Relaxed structures from a DFT study of Pb on Rh's site at the intrinsic stacking fault on (111) in Rh (Fm-3m)

They can include metastable forms and reference structures, such as a clean host or a free molecule. Learned potentials proposed many of the starting structures, and made any amorphous part.

A guest at one site (PbRh131), relaxed in r2SCAN:
132
Lattice="8.0634 -4.6554 0 0 9.3109 0 0 0 24.1441" pbc="T T T"
Rh 5.374 -3.102 2.183
Rh 1.344 -0.776 2.185
Rh 4.033 -0.777 2.186
Rh 6.718 -0.776 2.183
Rh 0 1.552 2.185
Rh 2.688 1.552 2.185
Rh 5.377 1.553 2.183
Rh 1.344 3.881 2.186
Rh 4.033 3.88 2.183
Rh 6.718 3.879 2.186
Rh 0.001 6.206 2.183
Rh 2.687 6.206 2.183
Rh 2.689 -1.551 4.37
Rh 5.377 -1.553 4.376
Rh 1.344 0.776 4.377
Rh 4.032 0.775 4.37
Rh 6.72 0.776 4.374
Rh 0.001 3.104 4.37
Rh 2.687 3.104 4.37
Rh 5.374 3.103 4.376
Rh 8.063 3.104 4.37
Rh 1.344 5.433 4.376
Rh 4.032 5.431 4.374
Rh 6.72 5.43 4.37
Rh 6.705 -2.319 6.549
Rh 4.046 2.336 6.549
Rh 1.344 6.967 6.549
Rh 2.69 -0.001 6.564
Rh 5.373 0.004 6.569
Rh 8.062 -0.004 6.569
Rh 1.344 2.33 6.564
Rh 6.724 2.328 6.569
Rh 2.69 4.651 6.569
Rh 5.378 4.659 6.569
Rh 8.062 4.654 6.564
Rh 4.027 6.984 6.569
Rh 8.033 -3.086 8.715
Rh 2.718 1.569 8.715
Rh 1.344 8.5 8.715
Rh 5.371 -3.099 8.758
Rh 4.028 -0.774 8.764
Rh 6.713 -0.774 8.758
Rh 5.381 1.556 8.758
Rh 1.344 3.875 8.764
Rh 4.038 3.882 8.758
Rh 6.723 3.882 8.764
Rh 0.001 6.201 8.758
Rh 2.687 6.201 8.758
Rh 5.382 -1.556 10.966
Rh 8.038 -1.493 10.963
Pb 1.344 0.776 10.983
Rh 4.095 0.768 10.963
Rh 6.72 0.776 10.963
Rh 5.369 3.1 10.966
Rh 8.025 3.052 10.963
Rh 2.713 3.162 10.963
Rh 1.344 5.439 10.966
Rh 4.032 5.431 10.963
Rh 6.656 5.424 10.963
Rh 2.726 7.708 10.963
Rh 8.02 -3.078 13.233
Rh 4.03 -0.775 13.19
Rh 6.717 -0.771 13.191
Rh 8.06 1.547 13.191
Rh 2.731 1.577 13.233
Rh 5.381 1.551 13.191
Rh 1.344 3.877 13.19
Rh 4.034 3.885 13.191
Rh 6.721 3.881 13.19
Rh 2.691 6.202 13.191
Rh 5.37 6.207 13.191
Rh 1.344 8.485 13.233
Rh 2.694 -1.553 15.39
Rh 5.376 -1.552 15.382
Rh 1.344 0.776 15.379
Rh 4.036 0.771 15.39
Rh 6.72 0.776 15.385
Rh 0.002 3.11 15.39
Rh 2.686 3.11 15.39
Rh 5.375 3.103 15.382
Rh 8.057 3.102 15.39
Rh 1.344 5.432 15.382
Rh 4.032 5.431 15.385
Rh 6.715 5.427 15.39
Rh 4.032 -2.328 17.571
Rh 6.717 -2.326 17.572
Rh 0.001 0 17.57
Rh 2.687 0 17.57
Rh 5.376 -0.001 17.571
Rh 1.344 2.327 17.57
Rh 4.034 2.329 17.572
Rh 6.719 2.328 17.571
Rh 0 4.656 17.571
Rh 2.687 4.656 17.571
Rh 5.375 4.655 17.571
Rh 1.344 6.98 17.572
Rh 5.376 -3.104 19.763
Rh 1.344 -0.775 19.763
Rh 4.032 -0.776 19.762
Rh 6.72 -0.776 19.763
Rh 0 1.552 19.763
Rh 2.687 1.552 19.763
Rh 5.375 1.551 19.763
Rh 1.344 3.88 19.762
Rh 4.031 3.88 19.763
Rh 6.719 3.879 19.762
Rh 0 6.208 19.763
Rh 2.688 6.208 19.763
Rh 6.719 -3.88 21.951
Rh 2.688 -1.552 21.951
Rh 5.375 -1.551 21.952
Rh 1.344 0.776 21.952
Rh 4.032 0.776 21.951
Rh 6.72 0.776 21.951
Rh 0 3.104 21.951
Rh 2.688 3.104 21.951
Rh 5.376 3.104 21.952
Rh 1.344 5.431 21.952
Rh 4.032 5.431 21.951
Rh 0 7.759 21.951
Rh 4.032 -2.327 24.14
Rh 6.719 -2.328 24.14
Rh 0.001 0 24.139
Rh 2.687 0 24.139
Rh 5.375 0 24.14
Rh 1.344 2.327 24.139
Rh 4.032 2.328 24.14
Rh 6.719 2.328 24.14
Rh 0.001 4.655 24.14
Rh 2.687 4.655 24.14
Rh 5.376 4.655 24.14
Rh 1.344 6.983 24.14

A guest at one site (PbRh131), relaxed in r2SCAN:
132
Lattice="8.0634 -4.6554 0 0 9.3109 0 0 0 24.1441" pbc="T T T"
Rh 5.376 -3.104 2.182
Rh 8.062 -3.105 2.176
Rh 4.033 -0.776 2.176
Rh 6.721 -0.777 2.185
Rh 2.688 1.552 2.179
Rh 5.377 1.551 2.176
Rh 1.344 3.881 2.176
Rh 4.032 3.881 2.176
Rh 6.718 3.879 2.185
Rh 0 6.207 2.182
Rh 2.688 6.209 2.185
Rh 1.342 8.534 2.176
Rh 6.722 -3.876 4.375
Rh 5.371 -1.551 4.375
Rh 8.051 -1.545 4.354
Rh 1.343 0.775 4.363
Rh 4.033 0.775 4.363
Rh 6.717 0.78 4.375
Rh 2.688 3.105 4.363
Rh 5.388 3.111 4.354
Rh 1.342 5.427 4.375
Rh 4.033 5.427 4.375
Rh 2.688 7.745 4.354
Rh 0.005 7.76 4.375
Rh 2.688 -0.04 6.516
Rh 1.309 2.348 6.516
Rh 4.067 2.348 6.516
Rh 6.712 -2.322 6.57
Rh 0.005 0.003 6.577
Rh 5.37 0.003 6.577
Rh 8.055 0.004 6.57
Rh 6.727 2.333 6.57
Rh 2.688 4.649 6.577
Rh 5.384 4.659 6.57
Rh 1.345 6.974 6.57
Rh 4.031 6.974 6.57
Rh 5.376 -3.104 8.772
Rh 8.005 -3.103 8.775
Rh 4.06 -0.826 8.775
Rh 6.72 -0.776 8.777
Pb 2.688 1.552 8.777
Rh 5.434 1.552 8.775
Rh 1.314 3.93 8.775
Rh 4.061 3.93 8.775
Rh 6.719 3.879 8.777
Rh 0 6.207 8.772
Rh 2.688 6.208 8.777
Rh 1.315 8.484 8.775
Rh 5.379 -1.556 10.977
Rh 2.688 -1.548 10.975
Rh 1.306 0.754 11.032
Rh 4.07 0.754 11.032
Rh 6.725 0.775 10.977
Rh 0.003 3.102 10.975
Rh 2.688 3.148 11.032
Rh 5.372 3.102 10.975
Rh 8.06 3.099 10.977
Rh 1.341 5.436 10.977
Rh 4.034 5.436 10.977
Rh 6.714 5.431 10.977
Rh 5.376 -3.104 13.19
Rh 8.056 -3.099 13.2
Rh 4.032 -0.784 13.2
Rh 6.718 -0.775 13.188
Rh 2.688 1.552 13.193
Rh 5.383 1.556 13.2
Rh 1.337 3.884 13.2
Rh 4.039 3.884 13.2
Rh 6.721 3.88 13.188
Rh 0 6.207 13.19
Rh 2.688 6.206 13.188
Rh 1.344 8.527 13.2
Rh 6.719 -3.879 15.377
Rh 5.376 -1.552 15.377
Rh 8.062 -1.551 15.383
Rh 1.344 0.776 15.379
Rh 4.032 0.776 15.379
Rh 6.72 0.776 15.377
Rh 2.688 3.103 15.379
Rh 5.377 3.104 15.383
Rh 1.344 5.432 15.377
Rh 4.032 5.432 15.377
Rh 0 7.759 15.377
Rh 2.688 7.758 15.383
Rh 4.032 -2.327 17.565
Rh 6.72 -2.328 17.565
Rh 0 0 17.564
Rh 2.688 0 17.565
Rh 5.376 0 17.564
Rh 1.344 2.328 17.565
Rh 4.032 2.328 17.565
Rh 6.719 2.327 17.565
Rh 0.001 4.656 17.565
Rh 2.688 4.656 17.564
Rh 5.375 4.656 17.565
Rh 1.343 6.984 17.565
Rh 5.376 -3.104 19.757
Rh 1.344 -0.776 19.757
Rh 4.032 -0.776 19.757
Rh 6.719 -0.776 19.758
Rh 0 1.552 19.757
Rh 2.688 1.552 19.757
Rh 5.376 1.552 19.757
Rh 1.343 3.88 19.757
Rh 4.032 3.88 19.757
Rh 6.72 3.88 19.758
Rh 0 6.207 19.757
Rh 2.688 6.207 19.758
Rh 6.72 -3.879 21.947
Rh 2.688 -1.552 21.946
Rh 5.375 -1.551 21.947
Rh 1.344 0.776 21.944
Rh 4.031 0.776 21.944
Rh 6.719 0.776 21.947
Rh 0 3.104 21.946
Rh 2.688 3.103 21.944
Rh 5.376 3.104 21.946
Rh 1.344 5.431 21.947
Rh 4.032 5.431 21.947
Rh 0.001 7.76 21.947
Rh 6.719 -2.327 24.135
Rh 0 0 24.136
Rh 2.688 0 24.134
Rh 5.376 0 24.136
Rh 8.062 0 24.135
Rh 1.344 2.328 24.134
Rh 4.032 2.328 24.134
Rh 6.72 2.329 24.135
Rh 2.688 4.656 24.136
Rh 5.377 4.656 24.135
Rh 1.344 6.982 24.135
Rh 4.031 6.982 24.135

A guest at one site (PbRh131), relaxed in r2SCAN:
132
Lattice="8.0634 -4.6554 0 0 9.3109 0 0 0 24.1441" pbc="T T T"
Rh 5.363 -3.096 2.161
Rh 1.346 -0.777 2.17
Rh 4.029 -0.772 2.181
Rh 6.717 -0.78 2.181
Rh 0 1.554 2.17
Rh 2.7 1.559 2.161
Rh 5.381 1.552 2.181
Rh 1.346 3.875 2.181
Rh 4.034 3.884 2.181
Rh 6.718 3.878 2.17
Rh 0 6.193 2.161
Rh 2.683 6.207 2.181
Rh 6.687 -3.861 4.319
Rh 1.377 0.795 4.319
Rh 0 7.721 4.319
Rh 2.683 -1.549 4.38
Rh 5.368 -1.549 4.374
Rh 4.038 0.781 4.374
Rh 6.721 0.768 4.374
Rh 0 3.099 4.38
Rh 2.696 3.107 4.374
Rh 5.38 3.106 4.38
Rh 1.343 5.423 4.374
Rh 4.025 5.437 4.374
Rh 4.031 -2.327 6.584
Rh 6.689 -2.275 6.585
Pb 0 0 6.58
Rh 2.749 0 6.585
Rh 5.376 0 6.583
Rh 4.032 2.328 6.584
Rh 6.689 2.275 6.585
Rh 1.374 2.38 6.585
Rh 0 4.655 6.584
Rh 2.688 4.655 6.583
Rh 5.315 4.656 6.585
Rh 1.374 6.93 6.585
Rh 5.379 -3.106 8.782
Rh 1.373 -0.793 8.845
Rh 4.039 -0.782 8.787
Rh 6.721 -0.767 8.787
Rh 2.684 1.55 8.782
Rh 5.367 1.549 8.787
Rh 0 1.586 8.845
Rh 1.342 3.889 8.787
Rh 4.025 3.873 8.787
Rh 6.69 3.862 8.845
Rh 0 6.212 8.782
Rh 2.697 6.204 8.787
Rh 6.716 -3.877 10.991
Rh 2.701 -1.56 11
Rh 5.381 -1.551 10.975
Rh 1.348 0.778 10.991
Rh 4.03 0.771 10.975
Rh 6.716 0.78 10.975
Rh 0 3.119 11
Rh 2.682 3.104 10.975
Rh 5.362 3.096 11
Rh 1.347 5.436 10.975
Rh 4.034 5.426 10.975
Rh 0 7.755 10.991
Rh 5.372 -3.102 13.189
Rh 1.346 -0.777 13.19
Rh 4.032 -0.776 13.188
Rh 6.719 -0.775 13.188
Rh 0 1.554 13.19
Rh 2.691 1.554 13.189
Rh 5.375 1.551 13.188
Rh 1.344 3.88 13.188
Rh 4.031 3.88 13.188
Rh 6.718 3.879 13.19
Rh 0 6.204 13.189
Rh 2.688 6.207 13.188
Rh 6.719 -3.879 15.372
Rh 2.689 -1.553 15.373
Rh 5.377 -1.552 15.372
Rh 1.344 0.776 15.372
Rh 4.031 0.775 15.372
Rh 6.719 0.777 15.372
Rh 0 3.105 15.373
Rh 2.687 3.104 15.372
Rh 5.374 3.103 15.373
Rh 1.345 5.432 15.372
Rh 4.032 5.43 15.372
Rh 0 7.759 15.372
Rh 4.031 -2.327 17.561
Rh 6.719 -2.328 17.559
Rh 0 0 17.558
Rh 2.688 0 17.559
Rh 5.376 0 17.559
Rh 1.344 2.327 17.559
Rh 4.032 2.328 17.561
Rh 6.72 2.328 17.559
Rh 0 4.655 17.561
Rh 2.688 4.655 17.559
Rh 5.376 4.656 17.559
Rh 1.343 6.983 17.559
Rh 1.344 -0.776 19.75
Rh 0 1.552 19.75
Rh 6.72 3.88 19.75
Rh 5.376 -3.104 19.752
Rh 4.031 -0.776 19.752
Rh 6.72 -0.776 19.752
Rh 2.688 1.552 19.752
Rh 5.376 1.552 19.752
Rh 1.344 3.879 19.752
Rh 4.032 3.88 19.752
Rh 0 6.207 19.752
Rh 2.688 6.207 19.752
Rh 6.72 -3.88 21.94
Rh 2.687 -1.552 21.942
Rh 5.374 -1.551 21.94
Rh 1.344 0.776 21.94
Rh 4.033 0.777 21.94
Rh 6.72 0.774 21.94
Rh 0 3.103 21.942
Rh 2.69 3.104 21.94
Rh 5.376 3.104 21.942
Rh 1.344 5.43 21.94
Rh 4.03 5.433 21.94
Rh 0 7.759 21.94
Rh 4.033 -2.328 24.135
Rh 6.72 -2.327 24.126
Rh 0 0 24.131
Rh 2.688 -0.001 24.126
Rh 5.376 0 24.132
Rh 1.344 2.329 24.126
Rh 4.03 2.327 24.135
Rh 6.719 2.327 24.126
Rh 0 4.657 24.135
Rh 2.688 4.655 24.132
Rh 5.375 4.655 24.126
Rh 1.345 6.983 24.126

A guest at one site (PbRh131), relaxed in r2SCAN:
132
Lattice="8.0634 -4.6554 0 0 9.3109 0 0 0 24.1441" pbc="T T T"
Rh 5.376 -3.104 2.192
Rh 8.004 -3.104 2.192
Rh 4.062 -0.828 2.192
Rh 6.72 -0.776 2.192
Pb 2.688 1.552 2.195
Rh 5.436 1.552 2.192
Rh 1.314 3.931 2.192
Rh 4.062 3.931 2.192
Rh 6.719 3.879 2.192
Rh 0 6.207 2.192
Rh 2.688 6.208 2.192
Rh 1.314 8.483 2.192
Rh 5.384 -1.555 4.399
Rh 2.688 -1.547 4.393
Rh 6.727 0.77 4.399
Rh 0.004 3.101 4.393
Rh 5.371 3.101 4.393
Rh 8.055 3.1 4.399
Rh 1.345 5.44 4.399
Rh 4.031 5.44 4.399
Rh 6.712 5.426 4.399
Rh 1.311 0.757 4.455
Rh 4.065 0.757 4.455
Rh 2.688 3.142 4.455
Rh 4.034 -2.323 6.595
Rh 6.723 -2.333 6.595
Rh 2.688 -0.002 6.607
Rh 5.388 -0.007 6.617
Rh 1.342 2.329 6.607
Rh 4.033 2.329 6.607
Rh 6.716 2.323 6.595
Rh 8.051 4.648 6.617
Rh 0.006 4.655 6.595
Rh 2.688 4.67 6.617
Rh 5.37 4.655 6.595
Rh 1.341 6.988 6.595
Rh 5.376 -3.104 8.787
Rh 8.062 -3.102 8.793
Rh 4.031 -0.777 8.793
Rh 6.719 -0.776 8.785
Rh 2.688 1.552 8.789
Rh 5.377 1.553 8.793
Rh 1.342 3.88 8.793
Rh 4.033 3.88 8.793
Rh 6.72 3.88 8.785
Rh 0 6.207 8.787
Rh 2.688 6.207 8.785
Rh 1.344 8.533 8.793
Rh 2.688 -1.55 10.971
Rh 5.377 -1.553 10.974
Rh 1.343 0.776 10.974
Rh 4.032 0.776 10.974
Rh 6.721 0.776 10.974
Rh 0.001 3.103 10.971
Rh 2.688 3.104 10.974
Rh 5.374 3.103 10.971
Rh 8.062 3.103 10.974
Rh 1.344 5.433 10.974
Rh 4.032 5.433 10.974
Rh 6.718 5.431 10.974
Rh 5.376 -3.104 13.176
Rh 1.343 -0.776 13.178
Rh 4.032 -0.776 13.178
Rh 6.719 -0.776 13.179
Rh 0 1.551 13.178
Rh 2.688 1.552 13.175
Rh 5.376 1.551 13.178
Rh 1.344 3.88 13.178
Rh 4.031 3.88 13.178
Rh 6.72 3.88 13.179
Rh 0 6.207 13.176
Rh 2.688 6.207 13.179
Rh 6.719 -3.88 15.363
Rh 2.688 -1.552 15.362
Rh 5.376 -1.552 15.363
Rh 1.344 0.776 15.36
Rh 4.031 0.776 15.36
Rh 6.72 0.776 15.363
Rh 0 3.104 15.362
Rh 2.688 3.103 15.36
Rh 5.376 3.104 15.362
Rh 1.344 5.432 15.363
Rh 4.031 5.432 15.363
Rh 0 7.759 15.363
Rh 6.719 -2.327 17.548
Rh 2.688 0 17.548
Rh 8.062 0 17.548
Rh 1.344 2.328 17.548
Rh 4.032 2.328 17.548
Rh 6.72 2.329 17.548
Rh 5.377 4.656 17.548
Rh 1.344 6.982 17.548
Rh 4.031 6.982 17.548
Rh 0.001 0 17.551
Rh 5.375 0 17.551
Rh 2.688 4.654 17.551
Rh 5.376 -3.104 19.743
Rh 8.062 -3.104 19.738
Rh 4.033 -0.777 19.738
Rh 6.72 -0.776 19.746
Rh 2.688 1.552 19.741
Rh 5.377 1.551 19.738
Rh 1.344 3.881 19.738
Rh 4.032 3.881 19.738
Rh 6.719 3.879 19.746
Rh 0 6.207 19.743
Rh 2.688 6.208 19.746
Rh 1.343 8.534 19.738
Rh 6.723 -3.875 21.937
Rh 5.37 -1.551 21.937
Rh 8.05 -1.544 21.916
Rh 1.343 0.775 21.926
Rh 4.033 0.775 21.926
Rh 6.716 0.78 21.937
Rh 2.688 3.105 21.926
Rh 5.389 3.111 21.916
Rh 1.342 5.426 21.937
Rh 4.034 5.426 21.937
Rh 2.688 7.744 21.916
Rh 0.006 7.76 21.937
Rh 6.713 -2.322 24.13
Rh 0.005 0.003 24.136
Rh 2.688 -0.037 24.076
Rh 5.371 0.003 24.136
Rh 8.056 0.003 24.13
Rh 1.312 2.346 24.076
Rh 4.064 2.346 24.076
Rh 6.726 2.333 24.13
Rh 2.688 4.65 24.136
Rh 5.383 4.659 24.13
Rh 1.345 6.975 24.13
Rh 4.03 6.975 24.13

A guest at one site (PbRh131), relaxed in r2SCAN:
132
Lattice="8.0634 -4.6554 0 0 9.3109 0 0 0 24.1441" pbc="T T T"
Rh 4.032 -2.328 -0.002
Rh 6.689 -2.275 -0.002
Pb 0 0 -0.002
Rh 2.749 0 -0.002
Rh 5.376 0 -0.002
Rh 4.032 2.328 -0.002
Rh 6.689 2.275 -0.002
Rh 1.374 2.38 -0.002
Rh 0 4.655 -0.002
Rh 2.688 4.655 -0.002
Rh 5.315 4.655 -0.002
Rh 1.374 6.93 -0.002
Rh 5.381 -3.106 2.199
Rh 4.038 -0.781 2.205
Rh 6.721 -0.768 2.205
Rh 2.683 1.549 2.199
Rh 5.368 1.549 2.205
Rh 1.342 3.888 2.205
Rh 4.025 3.874 2.205
Rh 0 6.213 2.199
Rh 2.696 6.204 2.205
Rh 1.375 -0.794 2.261
Rh 0 1.588 2.261
Rh 6.688 3.861 2.261
Rh 6.718 -3.879 4.41
Rh 2.702 -1.56 4.42
Rh 5.381 -1.552 4.398
Rh 1.346 0.777 4.41
Rh 4.028 0.771 4.398
Rh 6.717 0.781 4.398
Rh 0 3.12 4.42
Rh 2.682 3.103 4.398
Rh 5.361 3.095 4.42
Rh 1.346 5.436 4.398
Rh 4.035 5.427 4.398
Rh 0 7.757 4.41
Rh 4.031 -2.327 6.592
Rh 6.719 -2.327 6.601
Rh 0 0 6.597
Rh 2.688 0 6.601
Rh 5.376 0 6.595
Rh 1.344 2.328 6.601
Rh 4.033 2.328 6.592
Rh 6.72 2.327 6.601
Rh 0 4.654 6.592
Rh 2.688 4.655 6.595
Rh 5.375 4.656 6.601
Rh 1.344 6.983 6.601
Rh 5.374 -3.103 8.782
Rh 1.344 -0.776 8.785
Rh 4.033 -0.777 8.785
Rh 6.72 -0.774 8.785
Rh 0 1.551 8.785
Rh 2.689 1.553 8.782
Rh 5.374 1.551 8.785
Rh 1.344 3.881 8.785
Rh 4.031 3.879 8.785
Rh 6.72 3.88 8.785
Rh 0 6.206 8.782
Rh 2.689 6.207 8.785
Rh 6.72 -3.88 10.969
Rh 2.688 -1.552 10.968
Rh 5.376 -1.552 10.968
Rh 1.343 0.775 10.969
Rh 4.031 0.776 10.968
Rh 6.72 0.776 10.968
Rh 0 3.104 10.968
Rh 2.688 3.103 10.968
Rh 5.376 3.104 10.968
Rh 1.344 5.432 10.968
Rh 4.032 5.431 10.968
Rh 0 7.76 10.969
Rh 5.376 -3.104 13.172
Rh 1.343 -0.775 13.172
Rh 4.031 -0.776 13.173
Rh 6.72 -0.776 13.173
Rh 0 1.551 13.172
Rh 2.688 1.552 13.172
Rh 5.376 1.552 13.173
Rh 1.344 3.879 13.173
Rh 4.032 3.879 13.173
Rh 6.72 3.88 13.172
Rh 0 6.207 13.172
Rh 2.688 6.208 13.173
Rh 6.72 -3.88 15.356
Rh 2.689 -1.553 15.359
Rh 5.374 -1.551 15.356
Rh 1.344 0.776 15.356
Rh 4.033 0.777 15.356
Rh 6.72 0.774 15.356
Rh 0 3.105 15.359
Rh 2.689 3.104 15.356
Rh 5.374 3.103 15.359
Rh 1.344 5.43 15.356
Rh 4.031 5.432 15.356
Rh 0 7.759 15.356
Rh 4.033 -2.328 17.549
Rh 6.72 -2.327 17.54
Rh 0 0 17.544
Rh 2.688 0 17.54
Rh 5.376 0 17.546
Rh 1.344 2.328 17.54
Rh 4.031 2.327 17.549
Rh 6.719 2.327 17.54
Rh 0 4.657 17.549
Rh 2.688 4.655 17.546
Rh 5.375 4.655 17.54
Rh 1.344 6.983 17.54
Rh 5.361 -3.095 19.721
Rh 1.346 -0.777 19.731
Rh 4.028 -0.771 19.743
Rh 6.717 -0.781 19.743
Rh 0 1.554 19.731
Rh 2.702 1.56 19.721
Rh 5.381 1.552 19.743
Rh 1.346 3.874 19.743
Rh 4.035 3.884 19.743
Rh 6.718 3.879 19.731
Rh 0 6.191 19.721
Rh 2.682 6.208 19.743
Rh 6.688 -3.861 21.88
Rh 2.683 -1.549 21.942
Rh 5.368 -1.549 21.936
Rh 1.375 0.794 21.88
Rh 4.038 0.781 21.936
Rh 6.721 0.768 21.936
Rh 0 3.098 21.942
Rh 2.696 3.106 21.936
Rh 5.381 3.106 21.942
Rh 1.342 5.423 21.936
Rh 4.025 5.437 21.936
Rh 0 7.723 21.88
